Relaxed structures from a DFT study of As on Al's site in Al2O3 (R-3c)

They can include metastable forms, forms that only their symmetry keeps from distorting, and reference structures, such as a clean host or a free molecule. Many lattices were held, and may come from another functional. Learned potentials proposed many of the starting structures, and made any amorphous part.

A supercell with the defect (75 Al, 1 As and 114 O atoms, charge -1, net moment 1 μB), relaxed in HSE06:
190
Lattice="4.7596 10.9917 -4.3321 7.1393 -9.6178 -4.3321 -11.8989 -1.374 -4.3321" pbc="T T T"
Al -0.002 -0.002 -11.068
Al -0.008 -2.747 -10.585
Al -2.379 1.372 -10.583
Al 2.352 1.385 -10.589
O -3.111 -5.384 -9.754
O -0.927 -4.125 -9.755
O -3.109 -2.861 -9.763
O -0.732 -1.257 -9.755
O -3.301 -0.002 -9.754
O 6.211 0.024 -9.763
O -0.925 4.107 -9.752
O -3.122 5.368 -9.751
O 1.637 -2.862 -9.736
O 4.003 -1.255 -9.708
O 1.448 0.001 -9.743
O -0.73 1.263 -9.743
O 4.012 1.271 -9.743
O -3.11 2.854 -9.747
O 1.649 2.856 -9.742
Al -2.371 6.874 -8.956
Al -4.76 -5.485 -8.905
Al -0.01 -5.492 -8.904
Al -2.388 -1.38 -8.904
Al 2.363 -1.372 -8.89
Al 7.139 -1.374 -8.943
Al -4.758 2.737 -8.904
Al -0.002 2.745 -8.903
Al 4.761 2.75 -8.899
Al -4.759 -8.237 -8.425
Al -2.397 -4.111 -8.413
Al 2.376 -4.114 -8.425
Al -4.76 -0.02 -8.413
Al -0.006 -0.003 -8.425
Al 4.752 -0.007 -8.412
Al 9.517 0.01 -8.412
Al -2.382 4.126 -8.429
Al 2.389 4.129 -8.42
Al -4.758 8.232 -8.42
O -3.851 -9.61 -7.576
O -6.41 -8.359 -7.58
O -1.651 -8.352 -7.581
O -4.029 -6.767 -7.586
O 0.721 -6.75 -7.581
O -6.23 -5.534 -7.63
O -1.459 -5.49 -7.583
O 3.306 -5.473 -7.579
O -4.04 -4.244 -7.594
O 0.732 -4.235 -7.583
O 5.493 -4.232 -7.586
O -6.415 -2.622 -7.594
O -1.611 -2.628 -7.63
O 3.104 -2.635 -7.577
O 7.87 -2.632 -7.594
O -3.823 -1.377 -7.594
O 0.925 -1.372 -7.58
O 5.684 -1.377 -7.594
O 10.438 -1.371 -7.586
O -6.437 -0.082 -7.63
O -1.644 -0.105 -7.586
O 3.104 -0.108 -7.571
O 7.864 -0.112 -7.594
O -4.035 1.482 -7.583
O 0.729 1.469 -7.576
O 5.488 1.481 -7.586
O 10.254 1.488 -7.571
O -1.46 2.746 -7.581
O 3.307 2.745 -7.58
O -6.217 2.751 -7.583
O 8.065 2.751 -7.577
O -4.034 4 -7.581
O 0.734 3.964 -7.572
O 5.506 3.996 -7.579
O -6.432 5.599 -7.579
O -1.649 5.615 -7.582
O 3.191 5.57 -7.587
O 1.075 6.603 -7.565
O -3.911 6.817 -7.587
O -6.416 8.129 -7.58
O -1.959 8.133 -7.565
O -4.073 9.748 -7.572
Al -7.141 -6.871 -6.744
Al -2.38 -6.866 -6.739
Al 2.376 -6.832 -6.742
Al 0.002 -2.749 -6.744
Al 4.759 -2.746 -6.737
Al 9.519 -2.75 -6.737
Al -7.139 1.376 -6.744
Al -2.383 1.372 -6.739
Al 2.383 1.373 -6.736
Al 7.141 1.374 -6.737
Al -0.01 5.417 -6.71
Al -4.791 5.474 -6.742
Al 4.794 5.48 -6.742
Al -2.443 9.666 -6.71
Al -4.759 -2.748 -6.573
Al 2.409 -9.556 -6.26
Al -4.767 -5.502 -6.279
Al -0.001 -5.497 -6.259
Al 4.765 -5.489 -6.253
Al -7.141 -1.365 -6.279
Al -2.371 -1.377 -6.279
Al 2.382 -1.372 -6.251
Al 7.139 -1.374 -6.269
Al -9.521 2.748 -6.251
Al -4.758 2.748 -6.259
Al 0.005 2.719 -6.257
Al 4.763 2.74 -6.253
Al 2.419 6.814 -6.259
Al -2.448 6.864 -6.26
Al 7.139 6.871 -6.259
O -5.577 -4.092 -5.532
O -3.187 -2.784 -5.531
O -5.514 -1.369 -5.531
O 4.051 -9.709 -5.376
O 1.651 -8.115 -5.41
O 6.416 -8.125 -5.411
O -0.914 -6.879 -5.422
O 3.843 -6.856 -5.404
O -3.097 -5.633 -5.432
O 1.654 -5.601 -5.417
O 6.417 -5.608 -5.423
O -0.708 -4.014 -5.419
O 4.03 -4.005 -5.423
O -8.089 -2.745 -5.432
O 1.463 -2.746 -5.415
O 6.216 -2.746 -5.431
O -10.25 -1.482 -5.41
O -0.715 -1.481 -5.42
O 4.032 -1.484 -5.422
O -7.879 0.122 -5.42
O -3.092 0.134 -5.432
O 1.651 0.111 -5.411
O 6.413 0.112 -5.431
O -10.441 1.375 -5.411
O -5.689 1.393 -5.419
O -0.918 1.374 -5.41
O 3.835 1.368 -5.423
O -7.872 2.64 -5.415
O -3.104 2.647 -5.422
O 1.655 2.627 -5.411
O 6.416 2.634 -5.423
O -5.496 4.232 -5.417
O -0.727 4.213 -5.411
O 4.04 4.222 -5.404
O -3.317 5.488 -5.41
O 1.465 5.468 -5.376
O 6.222 5.49 -5.417
O -0.746 6.741 -5.431
O 4.045 6.749 -5.41
O 1.675 8.349 -5.431
O 6.399 8.353 -5.422
O 3.855 9.629 -5.411
Al 4.77 -8.23 -4.558
Al -2.387 -4.116 -4.624
Al 2.388 -4.115 -4.572
Al -9.521 0.003 -4.571
Al -4.761 -0.01 -4.624
Al 0.003 0 -4.571
Al 4.769 -0.005 -4.572
Al -2.383 4.122 -4.567
Al 2.387 4.106 -4.558
Al 4.761 8.241 -4.567
Al 2.388 -6.87 -4.093
Al -0.002 -2.752 -4.097
Al 4.777 -2.738 -4.081
Al -7.134 1.374 -4.097
Al -2.39 1.379 -4.088
Al 2.386 1.37 -4.092
Al 0.01 5.493 -4.08
Al 4.755 5.488 -4.093
As -4.759 -2.748 -3.467
O 3.106 -5.386 -3.251
O 3.114 -2.861 -3.251
O 3.293 0.003 -3.254
O -4.04 1.352 -3.255
O 0.933 -4.119 -3.249
O -1.658 -2.861 -3.25
O 0.732 -1.264 -3.249
O -3.875 -0.996 -3.233
O -6.212 -0.005 -3.25
O -1.42 0.027 -3.24
O 0.743 1.27 -3.244
O -1.651 2.866 -3.248
O 3.105 2.861 -3.248
O 0.922 4.116 -3.239
O 3.11 5.38 -3.244
Al 2.383 -1.375 -2.407
Al -2.306 -1.343 -2.378
Al -0.001 2.751 -2.404
Al 0.023 0.018 -1.925
